Relaxed structures: P6/mmm VB2(10-12) on P63/mmc TiSe(10-10)

5 cells of VB2(10-12) on 4 of TiSe(10-10), with [4-2-2-3] along [1-210]; the film is strained by +2.1% and +1.1% in the plane and −0.3% along its normal. The learned potential PET-MAD placed the film on the substrate, for up to three pairs of terminations. DFT then relaxed up to 6 Å on each side of the interface, with the rest of the substrate held and the rest of the film rigid, and the same atoms of each slab alone.

The interface (80 B, 32 Se, 32 Ti and 40 V atoms), relaxed in r2SCAN+rVV10:
184
Lattice="6.8294 0 0 0 13.5063 0 0 0 35.84" pbc="T T F"
Se 3.414 1.687 6.987
Se 6.828 1.687 6.987
Se 3.414 8.441 6.987
Se 6.828 8.441 6.987
Ti 1.705 0.195 8.268
Ti 5.12 0.195 8.268
Ti 1.706 3.178 8.266
Ti 5.121 3.178 8.266
Ti 1.705 6.948 8.268
Ti 5.12 6.948 8.268
Ti 1.706 9.931 8.266
Ti 5.121 9.931 8.266
Se 3.414 5.065 8.852
Se 6.829 5.065 8.852
Se 3.414 11.819 8.852
Se 6.829 11.819 8.852
Se 1.703 1.69 10.178
Se 5.118 1.69 10.178
Se 1.703 8.443 10.178
Se 5.118 8.443 10.178
Ti 3.412 3.418 10.973
Ti 6.826 3.418 10.973
Ti 3.411 6.711 10.97
Ti 6.826 6.711 10.97
Ti 3.412 10.171 10.973
Ti 6.826 10.171 10.973
Ti 3.411 13.464 10.97
Ti 6.826 13.464 10.97
Se 1.705 5.067 11.98
Se 5.12 5.067 11.98
Se 1.705 11.82 11.98
Se 5.12 11.82 11.98
Se 3.389 1.597 13.021
Se 6.824 1.782 13.018
Se 3.405 8.376 12.989
Se 0.004 8.545 13.001
Ti 1.561 6.759 13.872
Ti 5.275 6.767 13.922
Ti 4.939 10.146 13.925
Ti 4.921 3.403 14.002
Ti 1.859 10.153 13.951
Ti 5.292 13.496 13.988
Ti 1.492 0.013 14.077
Ti 1.879 3.372 14.078
Se 0.041 5.022 14.899
Se 3.41 5.257 14.922
Se 6.775 11.653 14.939
Se 3.406 11.901 14.964
Se 5.104 1.694 15.955
Se 5.181 8.496 16.025
Se 1.647 1.719 16.178
Se 1.773 8.42 16.227
Ti 3.509 3.502 16.779
Ti 6.6 13.355 16.902
Ti 3.739 6.772 17.102
Ti 6.782 10.108 17.121
Se 5.496 4.84 17.504
Ti 6.76 6.995 17.607
Se 1.697 12.075 17.587
Ti 3.536 9.75 17.754
Ti 3.693 0.858 17.937
Se 4.93 11.791 18.026
Ti 6.476 2.306 18.112
Se 1.967 5.16 18.093
V 5.439 8.523 19.313
V 1.364 0.388 19.401
V 2.699 3.108 19.414
V 4.112 5.737 19.403
V 0.075 11.287 19.413
B 4.691 2.119 19.641
B 6.068 4.78 19.748
B 0.614 7.551 19.744
B 2.064 10.226 19.731
B 0.67 9.239 19.874
B 3.339 12.992 19.851
B 4.714 3.772 20.143
B 6.114 6.507 20.058
B 3.345 1.142 20.158
B 2.056 11.918 20.198
V 5.355 0.16 20.621
V 1.272 5.536 20.584
V 2.641 8.246 20.577
V 4.045 10.952 20.583
V 6.723 2.822 20.662
B 4.694 7.207 20.932
B 6.097 9.915 20.934
B 1.95 1.825 21.005
B 3.334 4.491 21.028
B 0.608 12.63 21.002
B 0.6 0.806 21.425
B 1.949 3.511 21.423
B 3.331 6.205 21.398
B 4.717 8.904 21.356
B 6.076 11.611 21.408
V 4.026 2.487 21.895
V 5.377 5.175 21.913
V 6.753 7.883 21.851
V 1.308 10.582 21.882
V 2.665 13.311 21.933
B 6.068 1.469 22.295
B 0.606 4.188 22.294
B 1.974 6.876 22.262
B 3.355 9.574 22.251
B 4.722 12.277 22.285
B 4.725 0.454 22.729
B 6.08 3.16 22.737
B 0.618 5.867 22.727
B 1.99 8.563 22.689
B 3.362 11.258 22.716
V 4.042 7.553 23.142
V 5.421 10.24 23.14
V 1.315 2.146 23.173
V 2.664 4.849 23.161
V 6.782 12.948 23.164
B 3.362 1.133 23.603
B 4.724 3.831 23.602
B 6.087 6.539 23.581
B 0.632 9.232 23.578
B 1.997 11.928 23.591
B 2.003 0.115 24.031
B 3.367 2.819 24.024
B 4.73 5.522 24.013
B 6.099 8.223 24.009
B 0.636 10.917 24.013
V 5.41 1.808 24.447
V 6.776 4.509 24.447
V 1.313 7.211 24.447
V 2.679 9.912 24.447
V 4.045 12.613 24.447
B 0.646 0.786 24.876
B 2.012 3.488 24.876
B 3.378 6.189 24.876
B 4.744 8.89 24.876
B 6.11 11.591 24.876
B 0.652 2.474 25.299
B 2.018 5.175 25.299
B 3.384 7.876 25.299
B 4.75 10.578 25.299
B 6.116 13.279 25.299
V 2.691 1.466 25.732
V 4.057 4.167 25.732
V 5.423 6.868 25.732
V 6.789 9.569 25.732
V 1.325 12.271 25.732
B 4.745 0.448 26.148
B 6.111 3.149 26.148
B 0.648 5.851 26.148
B 2.014 8.552 26.148
B 3.38 11.253 26.148
B 4.732 2.145 26.585
B 6.098 4.847 26.585
B 0.634 7.548 26.585
B 2 10.249 26.585
B 3.366 12.95 26.585
V 6.819 1.113 26.982
V 1.356 3.814 26.982
V 2.722 6.515 26.982
V 4.088 9.217 26.982
V 5.453 11.918 26.982
B 2.029 0.104 27.591
B 3.395 2.805 27.591
B 4.761 5.506 27.591
B 6.127 8.208 27.591
B 0.664 10.909 27.591
B 2.049 1.784 28.042
B 3.415 4.486 28.042
B 4.781 7.187 28.042
B 6.147 9.888 28.042
B 0.683 12.589 28.042
V 4.175 0.731 28.209
V 5.541 3.433 28.209
V 0.077 6.134 28.209
V 1.443 8.835 28.209
V 2.809 11.536 28.209
B 0.626 2.482 28.766
B 1.992 5.183 28.766
B 3.358 7.884 28.766
B 4.724 10.585 28.766
B 6.09 13.287 28.766
B 6.037 1.497 28.99
B 0.573 4.198 28.99
B 1.939 6.899 28.99
B 3.305 9.601 28.99
B 4.671 12.302 28.99

The strained slab of P6/mmm VB2(10-12) alone (80 B and 40 V atoms), relaxed in r2SCAN+rVV10:
120
Lattice="6.8294 0 0 0 13.5063 0 0 0 23.04" pbc="T T F"
V 1.395 0.456 6.754
V 2.76 3.157 6.754
V 4.126 5.858 6.754
V 5.492 8.559 6.754
V 0.029 11.261 6.754
B 4.742 2.165 7.052
B 6.108 4.866 7.052
B 0.645 7.567 7.052
B 2.011 10.269 7.052
B 3.377 12.97 7.052
B 3.423 1.134 7.186
B 4.789 3.835 7.186
B 6.155 6.536 7.186
B 0.692 9.238 7.186
B 2.057 11.939 7.186
V 5.357 0.175 7.936
V 6.723 2.877 7.936
V 1.259 5.578 7.936
V 2.625 8.279 7.936
V 3.991 10.98 7.936
B 1.978 1.85 8.246
B 3.344 4.551 8.246
B 4.71 7.252 8.246
B 6.076 9.953 8.246
B 0.612 12.655 8.246
B 0.601 0.842 8.708
B 1.967 3.543 8.708
B 3.333 6.245 8.708
B 4.699 8.946 8.708
B 6.065 11.647 8.708
V 4.013 2.531 9.213
V 5.378 5.232 9.213
V 6.744 7.934 9.213
V 1.281 10.635 9.213
V 2.647 13.336 9.213
B 6.068 1.514 9.58
B 0.605 4.215 9.58
B 1.97 6.916 9.58
B 3.336 9.617 9.58
B 4.702 12.319 9.58
B 4.702 0.503 10.008
B 6.068 3.204 10.008
B 0.605 5.906 10.008
B 1.971 8.607 10.008
B 3.337 11.308 10.008
V 1.305 2.183 10.448
V 2.671 4.885 10.448
V 4.037 7.586 10.448
V 5.402 10.287 10.448
V 6.768 12.989 10.448
B 3.352 1.171 10.886
B 4.718 3.872 10.886
B 6.084 6.573 10.886
B 0.62 9.274 10.886
B 1.986 11.976 10.886
B 1.996 0.155 11.313
B 3.362 2.856 11.313
B 4.728 5.557 11.313
B 6.093 8.259 11.313
B 0.63 10.96 11.313
V 5.409 1.844 11.746
V 6.775 4.545 11.746
V 1.311 7.247 11.746
V 2.677 9.948 11.746
V 4.043 12.649 11.746
B 0.645 0.822 12.176
B 2.011 3.524 12.176
B 3.377 6.225 12.176
B 4.742 8.926 12.176
B 6.108 11.627 12.176
B 0.651 2.51 12.599
B 2.016 5.211 12.599
B 3.382 7.912 12.599
B 4.748 10.614 12.599
B 6.114 13.315 12.599
V 2.69 1.502 13.031
V 4.056 4.203 13.031
V 5.422 6.904 13.031
V 6.787 9.605 13.031
V 1.324 12.307 13.031
B 4.744 0.484 13.447
B 6.11 3.185 13.447
B 0.646 5.887 13.447
B 2.012 8.588 13.447
B 3.378 11.289 13.447
B 4.73 2.181 13.884
B 6.096 4.883 13.884
B 0.632 7.584 13.884
B 1.998 10.285 13.884
B 3.364 12.986 13.884
V 6.818 1.149 14.281
V 1.354 3.85 14.281
V 2.72 6.551 14.281
V 4.086 9.253 14.281
V 5.452 11.954 14.281
B 2.028 0.14 14.89
B 3.394 2.841 14.89
B 4.76 5.542 14.89
B 6.125 8.244 14.89
B 0.662 10.945 14.89
B 2.048 1.82 15.341
B 3.413 4.522 15.341
B 4.779 7.223 15.341
B 6.145 9.924 15.341
B 0.682 12.626 15.341
V 4.173 0.767 15.508
V 5.539 3.469 15.508
V 0.075 6.17 15.508
V 1.441 8.871 15.508
V 2.807 11.572 15.508
B 0.625 2.518 16.066
B 1.991 5.219 16.066
B 3.356 7.92 16.066
B 4.722 10.621 16.066
B 6.088 13.323 16.066
B 6.035 1.533 16.289
B 0.572 4.234 16.289
B 1.938 6.936 16.289
B 3.304 9.637 16.289
B 4.669 12.338 16.289

The interface (80 B, 32 Se, 32 Ti and 40 V atoms), relaxed in r2SCAN+rVV10:
184
Lattice="6.8294 0 0 0 13.5063 0 0 0 35.84" pbc="T T F"
Se 3.414 1.687 7.073
Se 6.828 1.687 7.073
Se 3.414 8.441 7.073
Se 6.828 8.441 7.073
Ti 1.705 0.195 8.354
Ti 5.12 0.195 8.354
Ti 1.706 3.178 8.352
Ti 5.121 3.178 8.352
Ti 1.705 6.948 8.354
Ti 5.12 6.948 8.354
Ti 1.706 9.931 8.352
Ti 5.121 9.931 8.352
Se 3.414 5.065 8.938
Se 6.829 5.065 8.938
Se 3.414 11.819 8.938
Se 6.829 11.819 8.938
Se 1.703 1.69 10.264
Se 5.118 1.69 10.264
Se 1.703 8.443 10.264
Se 5.118 8.443 10.264
Ti 3.412 3.418 11.059
Ti 6.826 3.418 11.059
Ti 3.411 6.711 11.056
Ti 6.826 6.711 11.056
Ti 3.412 10.171 11.059
Ti 6.826 10.171 11.059
Ti 3.411 13.464 11.056
Ti 6.826 13.464 11.056
Se 1.705 5.067 12.066
Se 5.12 5.067 12.066
Se 1.705 11.82 12.066
Se 5.12 11.82 12.066
Se 6.824 1.637 13.112
Se 3.409 1.813 13.098
Se 0.035 8.351 13.066
Se 3.437 8.52 13.097
Ti 1.906 0.025 14.05
Ti 5.008 6.736 13.999
Ti 1.864 6.752 14.005
Ti 5.353 10.114 14.042
Ti 5.248 3.383 14.082
Ti 1.512 10.136 14.095
Ti 4.915 0.073 14.224
Ti 1.591 3.352 14.271
Se 3.405 11.704 14.92
Se 6.805 11.968 14.974
Se 3.412 5.013 15.068
Se 6.811 5.124 15.052
Se 5.353 8.266 16.038
Se 1.63 1.534 16.151
Se 1.917 8.652 16.175
Se 5.07 1.877 16.275
Ti 0.022 10.224 16.848
Ti 3.556 13.425 16.758
Ti 0.265 3.42 17.166
Ti 3.009 3.478 17.156
Ti 6.388 13.275 17.316
Ti 3.603 7.084 17.415
Se 4.706 11.288 17.459
Se 1.412 5.7 17.635
Se 1.681 11.94 17.716
Se 5.027 4.926 18.036
Ti 6.482 7.563 18.26
Ti 2.392 9.618 18.651
B 1.721 3.213 19.128
B 4.422 8.606 19.134
B 5.783 11.382 19.204
B 0.247 0.619 19.27
B 3.024 5.983 19.375
B 0.313 2.295 19.474
B 1.671 4.945 19.575
B 3.01 7.645 19.577
B 4.377 10.323 19.559
B 5.753 13.11 19.569
V 2.267 1.284 20.12
V 3.676 3.996 20.09
V 5.001 6.612 20.138
V 6.373 9.374 20.062
V 0.906 12.085 20.07
B 4.315 0.255 20.303
B 1.575 8.313 20.314
B 5.736 2.929 20.361
B 3.006 11.033 20.386
B 0.255 5.629 20.459
B 4.374 1.926 20.738
B 0.229 7.317 20.756
B 1.624 10.02 20.808
B 2.995 12.737 20.758
B 5.748 4.598 20.871
V 6.407 0.924 21.307
V 0.958 3.623 21.283
V 2.285 6.31 21.331
V 3.682 8.971 21.326
V 5.039 11.74 21.279
B 3.019 2.58 21.709
B 5.737 7.991 21.738
B 0.271 10.703 21.711
B 1.642 13.395 21.711
B 4.381 5.275 21.761
B 1.635 1.587 22.146
B 3.004 4.277 22.169
B 4.375 6.974 22.197
B 5.723 9.689 22.154
B 0.269 12.395 22.164
V 3.696 0.562 22.59
V 5.059 3.257 22.609
V 6.433 5.969 22.615
V 0.949 8.675 22.584
V 2.323 11.366 22.591
B 0.279 2.253 23.02
B 1.638 4.948 23.029
B 3.001 7.662 23.024
B 4.367 10.357 23.016
B 5.73 13.061 23.012
B 5.737 1.242 23.45
B 4.37 12.047 23.442
B 0.281 3.937 23.458
B 1.641 6.645 23.462
B 3.008 9.345 23.455
V 0.953 0.223 23.869
V 2.328 2.928 23.875
V 3.687 5.626 23.876
V 5.064 8.332 23.878
V 6.42 11.032 23.864
B 4.377 1.913 24.314
B 5.743 4.614 24.314
B 0.279 7.316 24.314
B 1.645 10.017 24.314
B 3.011 12.718 24.314
B 3.03 0.893 24.742
B 4.396 3.594 24.742
B 5.762 6.296 24.742
B 0.298 8.997 24.742
B 1.664 11.698 24.742
V 6.445 2.582 25.18
V 0.981 5.283 25.18
V 2.347 7.984 25.18
V 3.713 10.686 25.18
V 5.079 13.387 25.18
B 1.679 1.56 25.61
B 3.045 4.262 25.61
B 4.411 6.963 25.61
B 5.777 9.664 25.61
B 0.313 12.366 25.61
B 0.318 0.548 26.036
B 1.683 3.249 26.036
B 3.049 5.951 26.036
B 4.415 8.652 26.036
B 5.781 11.353 26.036
V 3.724 2.238 26.413
V 5.09 4.939 26.413
V 6.456 7.64 26.413
V 0.993 10.341 26.413
V 2.358 13.043 26.413
B 5.795 1.215 26.931
B 0.331 3.916 26.931
B 1.697 6.617 26.931
B 3.063 9.318 26.931
B 4.429 12.02 26.931
B 4.424 0.205 27.374
B 5.79 2.907 27.374
B 0.326 5.608 27.374
B 1.692 8.309 27.374
B 3.058 11.01 27.374
V 1.049 1.875 27.687
V 2.415 4.577 27.687
V 3.78 7.278 27.687
V 5.146 9.979 27.687
V 6.512 12.681 27.687
B 3.002 0.909 28.41
B 4.368 3.61 28.41
B 5.734 6.312 28.41
B 0.27 9.013 28.41
B 1.636 11.714 28.41
B 3.039 2.584 28.58
B 4.405 5.285 28.58
B 5.771 7.986 28.58
B 0.307 10.688 28.58
B 1.673 13.389 28.58
V 5.024 1.592 28.873
V 6.389 4.293 28.873
V 0.926 6.995 28.873
V 2.292 9.696 28.873
V 3.658 12.397 28.873

The strained slab of P6/mmm VB2(10-12) alone (80 B and 40 V atoms), relaxed in r2SCAN+rVV10:
120
Lattice="6.8294 0 0 0 13.5063 0 0 0 23.04" pbc="T T F"
B 0.367 0.511 6.762
B 1.733 3.212 6.762
B 3.099 5.913 6.762
B 4.465 8.615 6.762
B 5.83 11.316 6.762
B 0.355 2.209 6.995
B 1.721 4.91 6.995
B 3.086 7.611 6.995
B 4.452 10.312 6.995
B 5.818 13.014 6.995
V 2.26 1.26 7.522
V 3.626 3.961 7.522
V 4.992 6.662 7.522
V 6.357 9.364 7.522
V 0.894 12.065 7.522
B 4.384 0.21 7.733
B 5.75 2.911 7.733
B 0.287 5.613 7.733
B 1.652 8.314 7.733
B 3.018 11.015 7.733
B 4.395 1.896 8.153
B 5.761 4.597 8.153
B 0.297 7.298 8.153
B 1.663 9.999 8.153
B 3.029 12.701 8.153
V 6.414 0.897 8.749
V 0.951 3.598 8.749
V 2.317 6.3 8.749
V 3.682 9.001 8.749
V 5.048 11.702 8.749
B 3.044 2.562 9.134
B 4.41 5.264 9.134
B 5.776 7.965 9.134
B 0.312 10.666 9.134
B 1.678 13.367 9.134
B 1.662 1.56 9.576
B 3.027 4.261 9.576
B 4.393 6.962 9.576
B 5.759 9.664 9.576
B 0.296 12.365 9.576
V 3.72 0.544 10.013
V 5.086 3.245 10.013
V 6.452 5.947 10.013
V 0.988 8.648 10.013
V 2.354 11.349 10.013
B 0.301 2.232 10.444
B 1.666 4.934 10.444
B 3.032 7.635 10.444
B 4.398 10.336 10.444
B 5.764 13.037 10.444
B 5.762 1.223 10.866
B 0.298 3.924 10.866
B 1.664 6.626 10.866
B 3.03 9.327 10.866
B 4.396 12.028 10.866
V 0.986 0.208 11.288
V 2.352 2.909 11.288
V 3.718 5.61 11.288
V 5.084 8.312 11.288
V 6.45 11.013 11.288
B 4.401 1.895 11.726
B 5.767 4.597 11.726
B 0.304 7.298 11.726
B 1.67 9.999 11.726
B 3.035 12.7 11.726
B 3.054 0.875 12.155
B 4.42 3.577 12.155
B 5.786 6.278 12.155
B 0.323 8.979 12.155
B 1.688 11.681 12.155
V 6.469 2.564 12.593
V 1.006 5.265 12.593
V 2.371 7.967 12.593
V 3.737 10.668 12.593
V 5.103 13.369 12.593
B 1.703 1.543 13.022
B 3.069 4.244 13.022
B 4.435 6.945 13.022
B 5.801 9.646 13.022
B 0.338 12.348 13.022
B 0.342 0.53 13.449
B 1.708 3.232 13.449
B 3.074 5.933 13.449
B 4.44 8.634 13.449
B 5.806 11.335 13.449
V 3.749 2.22 13.825
V 5.115 4.921 13.825
V 6.481 7.622 13.825
V 1.017 10.324 13.825
V 2.383 13.025 13.825
B 5.819 1.197 14.344
B 0.356 3.898 14.344
B 1.722 6.599 14.344
B 3.088 9.301 14.344
B 4.454 12.002 14.344
B 4.449 0.188 14.787
B 5.814 2.889 14.787
B 0.351 5.59 14.787
B 1.717 8.291 14.787
B 3.083 10.993 14.787
V 1.073 1.858 15.099
V 2.439 4.559 15.099
V 3.805 7.26 15.099
V 5.171 9.961 15.099
V 6.537 12.663 15.099
B 3.026 0.891 15.822
B 4.392 3.593 15.822
B 5.758 6.294 15.822
B 0.295 8.995 15.822
B 1.661 11.697 15.822
B 3.064 2.566 15.993
B 4.429 5.267 15.993
B 5.795 7.969 15.993
B 0.332 10.67 15.993
B 1.698 13.371 15.993
V 5.048 1.574 16.285
V 6.414 4.276 16.285
V 0.95 6.977 16.285
V 2.316 9.678 16.285
V 3.682 12.379 16.285
